Relaxed point defects in InSeSb (P3m1)

Each is one defect in a periodic cell, named by the atoms that it adds and removes. Nearby atoms may have rearranged, and its site needn't be the most stable one. Unless it was free, the lattice is the bulk crystal's, which may come from another functional.

One Sb vacancy (In24Sb23Se24, net moment 1.1 μB), relaxed in r2SCAN+rVV10:
71
Lattice="0 0 13.1766 12.2088 7.0487 0 -12.2088 7.0487 0" pbc="T T T"
In -4.06 2.35 1.391
In 0.001 2.349 1.392
In 4.069 2.349 1.392
In -10.174 5.875 1.392
In -6.103 5.873 1.375
In -2.03 5.865 1.391
In 2.035 5.875 1.375
In 6.1 5.865 1.391
In 10.173 5.873 1.375
In -4.08 9.399 1.391
In 0.005 9.407 1.391
In 4.064 9.407 1.391
Se -6.099 3.525 2.626
Se 2.035 3.532 2.628
Se -8.132 7.045 2.628
Se -4.067 7.043 2.626
Se 8.137 7.043 2.626
Se 12.202 7.045 2.628
Se 0.004 7.053 2.626
Se 4.066 7.053 2.626
Se -2.04 10.574 2.626
Se -2.025 3.519 2.65
Se 6.095 3.519 2.65
Se 2.035 10.584 2.65
Sb -4.008 2.339 5.803
Sb -1.995 5.826 5.803
Sb 6.065 5.826 5.803
Sb -6.109 5.877 5.789
Sb 2.035 5.869 5.789
Sb 10.179 5.877 5.789
Sb -4.131 9.388 5.803
Sb 0.022 9.456 5.803
Sb 4.048 9.456 5.803
Sb 0.288 2.184 5.866
Sb 3.782 2.184 5.866
Sb -10.174 6.206 5.866
Sb -1.911 1.172 7.4
Sb 0.064 4.593 7.4
Sb 4.006 4.593 7.4
Sb -4.064 4.696 7.412
Sb 8.134 4.696 7.412
Sb -8.199 4.808 7.4
Sb -6.228 8.221 7.4
Sb -2.035 8.224 7.392
Sb 2.035 8.229 7.412
Sb 6.104 8.224 7.392
Sb 0.06 11.856 7.4
Se 0.014 0.008 10.523
Se -2.037 3.525 10.527
Se 2.035 3.508 10.523
Se 6.106 3.525 10.527
Se -0.004 7.044 10.523
Se 4.074 7.044 10.523
Se -8.153 7.057 10.523
Se -4.071 7.055 10.523
Se 8.141 7.055 10.523
Se -2.029 10.572 10.523
Se 2.035 10.571 10.527
Se 6.098 10.572 10.523
In -4.071 2.354 11.771
In -0.002 2.35 11.776
In 4.071 2.35 11.776
In -6.112 5.878 11.756
In -2.04 5.873 11.771
In 2.035 5.866 11.756
In 6.109 5.873 11.771
In 10.181 5.878 11.756
In -4.068 9.403 11.771
In 0.003 9.394 11.771
In 4.067 9.394 11.771
In 2.035 12.921 11.776
